Relaxed structures from a DFT study of Al on Mo's site at the ⟨100⟩ edge dislocation in Mo (Im-3m)

They can include metastable forms and reference structures, such as a clean host or a free molecule. Learned potentials proposed many of the starting structures, and made any amorphous part.

The defect in the dipole's cell (AlMo587), relaxed in PBEsol with the first 384 atoms held:
588
Lattice="33.1361 0 0 0.0801 30.9729 2.2131 0 0 8.8525" pbc="T T T"
Mo 2.434 0.115 2.214
Mo 15.677 0.063 2.215
Mo 5.752 0.269 2.214
Mo 12.323 0.321 2.215
Mo 9.05 0.395 2.215
Mo 17.471 2.063 2.214
Mo 0.67 2.172 2.214
Mo 3.99 2.324 2.214
Mo 14.122 2.3 2.215
Mo 7.349 2.524 2.214
Mo 10.694 2.629 2.215
Mo 22.416 4.029 2.215
Mo 25.617 4.036 2.215
Mo 19.206 4.133 2.215
Mo 28.83 4.128 2.214
Mo 15.973 4.303 2.215
Mo 32.056 4.253 2.214
Mo 2.166 4.386 2.214
Mo 5.458 4.538 2.214
Mo 12.685 4.525 2.216
Mo 8.857 4.796 2.215
Mo 24.039 6.228 2.215
Mo 20.884 6.273 2.215
Mo 27.196 6.273 2.215
Mo 17.724 6.394 2.215
Mo 30.359 6.372 2.214
Mo 0.39 6.494 2.215
Mo 3.573 6.622 2.215
Mo 11.289 6.626 2.218
Mo 14.548 6.554 2.215
Mo 6.757 6.777 2.215
Mo 19.416 8.543 2.215
Mo 22.511 8.459 2.215
Mo 25.614 8.457 2.215
Mo 28.721 8.528 2.214
Mo 31.82 8.642 2.214
Mo 16.344 8.687 2.215
Mo 1.76 8.773 2.214
Mo 13.34 8.846 2.216
Mo 4.787 8.926 2.214
Mo 7.712 9.121 2.216
Mo 10.466 9.086 2.216
Mo 21.018 10.728 2.215
Mo 24.078 10.677 2.214
Mo 27.144 10.715 2.214
Mo 30.202 10.817 2.214
Mo 17.98 10.856 2.215
Mo 0.104 10.951 2.214
Mo 14.979 11.032 2.215
Mo 3.113 11.105 2.214
Mo 12.019 11.245 2.215
Mo 6.087 11.284 2.215
Mo 9.059 11.44 2.216
Mo 22.566 12.93 2.214
Mo 25.606 12.921 2.214
Mo 19.54 13.039 2.215
Mo 28.644 13.005 2.214
Mo 31.664 13.139 2.214
Mo 16.539 13.212 2.215
Mo 1.531 13.295 2.214
Mo 13.554 13.409 2.215
Mo 4.524 13.46 2.214
Mo 7.526 13.598 2.215
Mo 10.556 13.59 2.215
Mo 18.055 15.391 2.215
Mo 33.128 15.487 2.214
Mo 2.993 15.645 2.214
Mo 15.066 15.583 2.214
Mo 6.005 15.781 2.215
Mo 9.036 15.83 2.215
Mo 12.066 15.757 2.214
Mo 1.456 17.835 2.215
Mo 13.58 17.935 2.214
Mo 4.477 17.969 2.215
Mo 10.555 18.044 2.214
Mo 7.514 18.054 2.215
Mo 2.918 20.157 2.215
Mo 12.102 20.246 2.214
Mo 5.977 20.26 2.215
Mo 9.043 20.297 2.214
Mo 4.4 22.446 2.214
Mo 13.705 22.431 2.213
Mo 7.506 22.517 2.214
Mo 10.61 22.515 2.213
Mo 2.761 24.602 2.214
Mo 5.925 24.702 2.214
Mo 9.081 24.747 2.214
Mo 12.236 24.702 2.214
Mo 4.29 26.847 2.214
Mo 13.915 26.841 2.214
Mo 7.504 26.938 2.214
Mo 10.705 26.945 2.214
Mo 2.599 28.945 2.214
Mo 5.874 29.08 2.214
Mo 12.366 29.101 2.214
Mo 9.124 29.161 2.214
Mo 0.778 0.038 4.427
Mo 4.091 0.192 4.427
Mo 13.983 0.196 4.428
Mo 7.407 0.346 4.428
Mo 10.68 0.395 4.428
Mo 32.161 2.1 4.427
Mo 2.322 2.247 4.427
Mo 15.801 2.174 4.428
Mo 5.661 2.414 4.427
Mo 12.339 2.514 4.428
Mo 9 2.595 4.428
Mo 24.013 4.018 4.428
Mo 20.811 4.069 4.428
Mo 27.222 4.077 4.428
Mo 17.583 4.215 4.428
Mo 30.44 4.188 4.428
Mo 0.538 4.319 4.428
Mo 14.342 4.405 4.428
Mo 3.791 4.456 4.427
Mo 7.144 4.661 4.428
Mo 10.455 4.899 4.429
Mo 22.459 6.238 4.428
Mo 25.615 6.241 4.428
Mo 19.301 6.326 4.428
Mo 28.774 6.317 4.427
Mo 31.938 6.432 4.428
Mo 16.128 6.475 4.428
Mo 1.97 6.557 4.427
Mo 12.932 6.615 4.43
Mo 5.148 6.69 4.428
Mo 8.415 6.878 4.427
Mo 24.06 8.447 4.428
Mo 20.96 8.493 4.428
Mo 27.167 8.486 4.428
Mo 17.872 8.609 4.428
Mo 30.271 8.582 4.427
Mo 0.225 8.705 4.427
Mo 3.281 8.844 4.428
Mo 14.824 8.769 4.429
Mo 11.86 8.926 4.429
Mo 6.259 9.002 4.428
Mo 9.098 9.301 4.43
Mo 22.546 10.692 4.428
Mo 25.611 10.685 4.427
Mo 19.496 10.786 4.428
Mo 28.675 10.76 4.427
Mo 16.474 10.94 4.428
Mo 31.725 10.88 4.427
Mo 1.613 11.026 4.427
Mo 13.495 11.123 4.428
Mo 4.602 11.191 4.428
Mo 7.555 11.398 4.428
Mo 10.557 11.389 4.429
Mo 24.086 12.912 4.427
Mo 21.05 12.973 4.428
Mo 27.127 12.953 4.427
Mo 18.036 13.118 4.428
Mo 30.156 13.068 4.427
Mo 0.031 13.216 4.427
Mo 15.046 13.31 4.428
Mo 3.028 13.378 4.427
Mo 6.022 13.54 4.428
Mo 12.062 13.508 4.428
Mo 9.043 13.622 4.428
Mo 31.628 15.407 4.428
Mo 16.56 15.487 4.427
Mo 1.492 15.567 4.427
Mo 4.498 15.715 4.428
Mo 13.567 15.676 4.427
Mo 7.518 15.821 4.428
Mo 10.553 15.811 4.428
Mo 2.965 17.906 4.428
Mo 15.084 17.856 4.427
Mo 5.994 18.022 4.428
Mo 12.071 18.002 4.427
Mo 9.035 18.062 4.428
Mo 4.446 20.214 4.428
Mo 13.624 20.189 4.427
Mo 7.51 20.289 4.427
Mo 10.575 20.283 4.427
Mo 2.85 22.392 4.428
Mo 5.954 22.488 4.427
Mo 9.06 22.527 4.427
Mo 12.161 22.481 4.427
Mo 13.82 24.648 4.426
Mo 4.346 24.657 4.427
Mo 7.506 24.734 4.427
Mo 10.661 24.736 4.427
Mo 2.68 26.786 4.427
Mo 5.898 26.898 4.427
Mo 12.31 26.905 4.427
Mo 9.107 26.956 4.427
Mo 4.24 29.016 4.427
Mo 14.005 29.014 4.428
Mo 7.503 29.132 4.427
Mo 10.745 29.151 4.428
Mo 2.434 0.115 6.641
Mo 15.677 0.063 6.641
Mo 5.753 0.269 6.64
Mo 12.323 0.321 6.641
Mo 9.05 0.395 6.641
Mo 17.471 2.063 6.641
Mo 0.67 2.172 6.641
Mo 3.99 2.324 6.64
Mo 14.122 2.3 6.641
Mo 7.349 2.524 6.641
Mo 10.694 2.629 6.641
Mo 22.416 4.029 6.641
Mo 25.617 4.036 6.641
Mo 19.206 4.133 6.641
Mo 28.83 4.128 6.641
Mo 15.973 4.303 6.641
Mo 32.056 4.253 6.641
Mo 2.166 4.386 6.641
Mo 5.458 4.538 6.64
Mo 12.685 4.525 6.642
Mo 8.857 4.797 6.641
Mo 24.039 6.228 6.641
Mo 20.884 6.273 6.641
Mo 27.196 6.273 6.641
Mo 17.724 6.394 6.641
Mo 30.359 6.372 6.64
Mo 0.39 6.494 6.641
Mo 3.573 6.622 6.641
Mo 11.289 6.626 6.643
Mo 14.548 6.554 6.642
Mo 6.757 6.777 6.641
Mo 19.416 8.543 6.641
Mo 22.511 8.459 6.641
Mo 25.614 8.457 6.641
Mo 28.721 8.528 6.641
Mo 31.82 8.642 6.64
Mo 16.344 8.687 6.642
Mo 1.76 8.773 6.64
Mo 13.34 8.846 6.643
Mo 4.787 8.926 6.641
Mo 7.712 9.121 6.642
Mo 10.466 9.086 6.643
Mo 21.018 10.728 6.641
Mo 24.078 10.677 6.641
Mo 27.144 10.715 6.64
Mo 30.202 10.817 6.64
Mo 17.98 10.856 6.641
Mo 0.104 10.951 6.64
Mo 14.979 11.032 6.641
Mo 3.113 11.105 6.64
Mo 12.019 11.245 6.641
Mo 6.087 11.284 6.641
Mo 9.059 11.44 6.642
Mo 22.566 12.93 6.641
Mo 25.606 12.921 6.64
Mo 19.54 13.039 6.641
Mo 28.644 13.005 6.64
Mo 31.664 13.139 6.64
Mo 16.539 13.212 6.641
Mo 1.531 13.295 6.64
Mo 13.554 13.409 6.641
Mo 4.524 13.46 6.64
Mo 7.526 13.598 6.641
Mo 10.556 13.59 6.641
Mo 18.055 15.391 6.641
Mo 33.128 15.487 6.64
Mo 2.993 15.645 6.641
Mo 15.066 15.583 6.64
Mo 6.005 15.781 6.641
Mo 9.036 15.83 6.641
Mo 12.066 15.757 6.641
Mo 1.456 17.835 6.641
Mo 13.58 17.935 6.64
Mo 4.477 17.969 6.641
Mo 10.555 18.044 6.64
Mo 7.514 18.054 6.641
Mo 2.918 20.157 6.641
Mo 12.102 20.246 6.64
Mo 5.977 20.26 6.641
Mo 9.043 20.297 6.64
Mo 4.4 22.446 6.641
Mo 13.705 22.431 6.64
Mo 7.506 22.517 6.64
Mo 10.61 22.515 6.64
Mo 2.761 24.602 6.641
Mo 5.925 24.702 6.64
Mo 9.081 24.747 6.64
Mo 12.236 24.702 6.64
Mo 4.29 26.847 6.64
Mo 13.915 26.841 6.64
Mo 7.504 26.938 6.64
Mo 10.705 26.945 6.64
Mo 2.599 28.945 6.64
Mo 5.874 29.08 6.64
Mo 12.366 29.101 6.641
Mo 9.124 29.161 6.64
Mo 0.778 0.038 8.854
Mo 4.091 0.192 8.854
Mo 13.983 0.196 8.854
Mo 7.407 0.346 8.854
Mo 10.68 0.395 8.855
Mo 32.161 2.1 8.854
Mo 2.322 2.247 8.854
Mo 15.801 2.174 8.855
Mo 5.661 2.414 8.854
Mo 12.339 2.514 8.855
Mo 9 2.595 8.855
Mo 24.013 4.018 8.855
Mo 20.811 4.069 8.854
Mo 27.222 4.077 8.854
Mo 17.583 4.215 8.854
Mo 30.44 4.188 8.854
Mo 0.538 4.319 8.854
Mo 14.341 4.405 8.855
Mo 3.791 4.456 8.854
Mo 7.144 4.661 8.855
Mo 10.456 4.897 8.856
Mo 22.459 6.238 8.855
Mo 25.615 6.241 8.855
Mo 19.301 6.326 8.855
Mo 28.774 6.317 8.854
Mo 31.938 6.432 8.855
Mo 16.128 6.475 8.855
Mo 1.97 6.557 8.854
Mo 12.932 6.615 8.857
Mo 5.148 6.69 8.855
Mo 8.415 6.878 8.854
Mo 24.06 8.447 8.855
Mo 20.96 8.493 8.855
Mo 27.167 8.486 8.854
Mo 17.872 8.609 8.855
Mo 30.271 8.582 8.854
Mo 0.225 8.705 8.854
Mo 3.281 8.844 8.854
Mo 14.824 8.769 8.856
Mo 11.86 8.926 8.856
Mo 6.259 9.002 8.855
Mo 9.098 9.301 8.856
Mo 22.546 10.692 8.854
Mo 25.611 10.685 8.854
Mo 19.496 10.786 8.855
Mo 28.675 10.76 8.854
Mo 16.474 10.94 8.855
Mo 31.725 10.88 8.854
Mo 1.613 11.026 8.854
Mo 13.495 11.123 8.855
Mo 4.602 11.192 8.854
Mo 7.555 11.398 8.854
Mo 10.557 11.389 8.855
Mo 24.086 12.912 8.854
Mo 21.05 12.973 8.854
Mo 27.127 12.953 8.854
Mo 18.036 13.118 8.855
Mo 30.156 13.068 8.854
Mo 0.031 13.216 8.854
Mo 15.046 13.31 8.855
Mo 3.028 13.378 8.854
Mo 6.022 13.54 8.855
Mo 12.062 13.508 8.855
Mo 9.043 13.622 8.855
Mo 31.628 15.407 8.854
Mo 16.56 15.487 8.854
Mo 1.492 15.567 8.854
Mo 4.498 15.715 8.855
Mo 13.567 15.676 8.854
Mo 7.518 15.821 8.855
Mo 10.553 15.811 8.854
Mo 2.965 17.906 8.854
Mo 15.084 17.856 8.854
Mo 5.994 18.022 8.855
Mo 12.071 18.002 8.854
Mo 9.035 18.062 8.854
Mo 4.446 20.214 8.854
Mo 13.624 20.189 8.854
Mo 7.51 20.289 8.854
Mo 10.575 20.283 8.854
Mo 2.85 22.392 8.854
Mo 5.954 22.488 8.854
Mo 9.06 22.527 8.854
Mo 12.161 22.481 8.854
Mo 13.82 24.648 8.853
Mo 4.346 24.657 8.854
Mo 7.506 24.734 8.854
Mo 10.661 24.736 8.853
Mo 2.68 26.786 8.854
Mo 5.898 26.898 8.854
Mo 12.31 26.905 8.854
Mo 9.107 26.956 8.854
Mo 4.24 29.016 8.854
Mo 14.005 29.014 8.854
Mo 7.503 29.132 8.854
Mo 10.745 29.151 8.854
Mo 24.001 1.821 2.215
Mo 20.753 1.887 2.214
Mo 27.247 1.887 2.215
Mo 30.519 2.025 2.214
Mo 24.085 15.142 2.214
Mo 21.056 15.216 2.215
Mo 27.118 15.189 2.214
Mo 30.129 15.328 2.214
Mo 22.565 17.382 2.212
Mo 25.598 17.367 2.215
Mo 28.601 17.51 2.214
Mo 19.568 17.566 2.214
Mo 31.592 17.679 2.215
Mo 16.582 17.764 2.214
Mo 24.072 19.525 2.223
Mo 21.112 19.728 2.211
Mo 27.043 19.68 2.217
Mo 18.147 19.939 2.214
Mo 30.012 19.865 2.215
Mo 33.018 20.024 2.215
Mo 15.142 20.119 2.213
Mo 25.441 21.842 2.225
Mo 22.685 21.891 2.191
Mo 19.796 22.12 2.211
Mo 28.344 22.051 2.215
Mo 31.36 22.202 2.215
Mo 1.3 22.334 2.215
Mo 16.782 22.288 2.212
Mo 26.339 24.206 2.199
Mo 21.8 24.293 2.245
Mo 29.544 24.349 2.21
Mo 18.577 24.417 2.212
Mo 32.727 24.482 2.215
Mo 15.399 24.58 2.213
Mo 24.128 26.164 2.185
Mo 20.466 26.45 2.23
Mo 27.633 26.416 2.213
Mo 30.941 26.586 2.213
Mo 1.058 26.722 2.214
Mo 17.163 26.669 2.215
Mo 22.41 28.401 2.238
Mo 25.734 28.423 2.209
Mo 29.106 28.636 2.215
Mo 19.01 28.681 2.215
Mo 32.44 28.8 2.214
Mo 15.654 28.909 2.215
Mo 24.072 30.593 2.217
Mo 20.789 30.684 2.218
Mo 27.356 30.688 2.211
Mo 17.439 30.913 2.215
Mo 30.675 30.852 2.214
Mo 22.378 1.835 4.429
Mo 25.621 1.839 4.428
Mo 19.112 1.97 4.425
Mo 28.879 1.954 4.427
Mo 22.567 15.163 4.427
Mo 25.603 15.15 4.427
Mo 19.554 15.299 4.428
Mo 28.624 15.257 4.427
Mo 24.081 17.346 4.427
Mo 27.103 17.428 4.427
Mo 21.062 17.465 4.427
Mo 30.097 17.592 4.428
Mo 18.076 17.663 4.427
Mo 33.091 17.759 4.428
Mo 22.573 19.584 4.426
Mo 25.573 19.571 4.427
Mo 19.631 19.845 4.427
Mo 28.528 19.777 4.427
Mo 31.511 19.95 4.428
Mo 16.649 20.035 4.427
Mo 1.397 20.095 4.428
Mo 24.026 21.676 4.425
Mo 21.276 22.02 4.426
Mo 26.858 21.959 4.426
Mo 29.833 22.132 4.427
Mo 18.304 22.201 4.426
Mo 32.892 22.271 4.428
Mo 15.251 22.365 4.426
Mo 24.661 24.108 4.428
Mo 20.183 24.336 4.426
Mo 27.92 24.279 4.427
Mo 31.127 24.419 4.427
Mo 1.174 24.544 4.427
Mo 16.997 24.498 4.427
Mo 22.567 26.141 4.427
Mo 25.921 26.31 4.428
Mo 29.299 26.507 4.428
Mo 18.802 26.567 4.427
Mo 32.572 26.655 4.428
Mo 15.54 26.758 4.427
Mo 24.093 28.375 4.427
Mo 20.756 28.503 4.427
Mo 27.431 28.542 4.428
Mo 30.781 28.719 4.428
Mo 17.324 28.799 4.427
Mo 0.953 28.873 4.427
Mo 22.437 30.612 4.428
Mo 25.71 30.618 4.428
Mo 19.128 30.792 4.427
Mo 29.018 30.771 4.428
Mo 32.335 30.932 4.427
Mo 24.002 1.82 6.641
Mo 20.752 1.888 6.641
Mo 27.247 1.89 6.641
Mo 30.517 2.023 6.641
Mo 24.085 15.142 6.64
Mo 21.055 15.216 6.639
Mo 27.118 15.189 6.64
Mo 30.129 15.328 6.641
Mo 22.566 17.382 6.642
Mo 25.598 17.367 6.639
Mo 28.601 17.51 6.642
Mo 19.568 17.565 6.639
Mo 31.592 17.679 6.641
Mo 16.582 17.764 6.64
Mo 24.073 19.525 6.629
Mo 21.113 19.728 6.643
Mo 27.043 19.68 6.636
Mo 18.147 19.939 6.639
Mo 30.012 19.865 6.641
Mo 33.018 20.024 6.641
Mo 15.142 20.119 6.641
Mo 25.441 21.841 6.627
Mo 19.796 22.12 6.64
Mo 28.344 22.051 6.64
Mo 31.36 22.203 6.64
Mo 1.3 22.334 6.64
Mo 16.782 22.288 6.641
Mo 21.802 24.293 6.606
Mo 29.544 24.348 6.644
Mo 18.577 24.417 6.641
Mo 32.727 24.482 6.639
Mo 15.399 24.58 6.64
Mo 20.465 26.449 6.623
Mo 27.633 26.416 6.642
Mo 30.941 26.585 6.641
Mo 1.059 26.722 6.64
Mo 17.163 26.669 6.64
Mo 22.411 28.401 6.617
Mo 25.734 28.424 6.646
Mo 29.107 28.636 6.641
Mo 19.009 28.681 6.639
Mo 32.44 28.8 6.641
Mo 15.654 28.909 6.64
Mo 24.071 30.592 6.638
Mo 20.789 30.684 6.636
Mo 27.355 30.688 6.645
Mo 17.44 30.913 6.64
Mo 30.675 30.852 6.641
Mo 22.685 21.891 6.661
Mo 26.339 24.205 6.656
Mo 24.127 26.164 6.669
Mo 22.378 1.835 8.853
Mo 25.621 1.839 8.853
Mo 19.112 1.97 8.856
Mo 28.879 1.954 8.855
Mo 25.604 15.149 8.853
Mo 22.566 15.161 8.853
Mo 19.555 15.3 8.854
Mo 28.624 15.257 8.853
Mo 24.08 17.345 8.853
Mo 27.106 17.428 8.853
Mo 21.06 17.465 8.853
Mo 30.097 17.595 8.854
Mo 18.074 17.664 8.853
Mo 33.092 17.759 8.855
Mo 25.579 19.55 8.853
Mo 22.579 19.587 8.853
Mo 28.522 19.787 8.854
Mo 19.637 19.852 8.853
Mo 31.511 19.948 8.854
Mo 16.651 20.035 8.853
Mo 1.397 20.094 8.854
Mo 24.099 21.605 8.852
Mo 21.295 22.041 8.852
Mo 26.873 21.975 8.853
Mo 29.849 22.12 8.854
Mo 18.307 22.198 8.852
Mo 32.896 22.271 8.854
Mo 15.251 22.367 8.853
Al 23.967 24.211 8.853
Mo 20.198 24.34 8.852
Mo 27.968 24.279 8.854
Mo 31.136 24.415 8.854
Mo 1.176 24.544 8.853
Mo 17.008 24.501 8.853
Mo 22.279 26.307 8.853
Mo 25.864 26.256 8.853
Mo 29.303 26.512 8.854
Mo 18.821 26.569 8.853
Mo 32.572 26.654 8.854
Mo 15.546 26.759 8.853
Mo 24.07 28.401 8.854
Mo 20.723 28.539 8.853
Mo 27.412 28.525 8.854
Mo 30.779 28.722 8.854
Mo 17.329 28.798 8.854
Mo 0.954 28.873 8.854
Mo 22.438 30.604 8.854
Mo 25.706 30.614 8.854
Mo 19.121 30.798 8.854
Mo 29.015 30.771 8.854
Mo 32.335 30.932 8.854
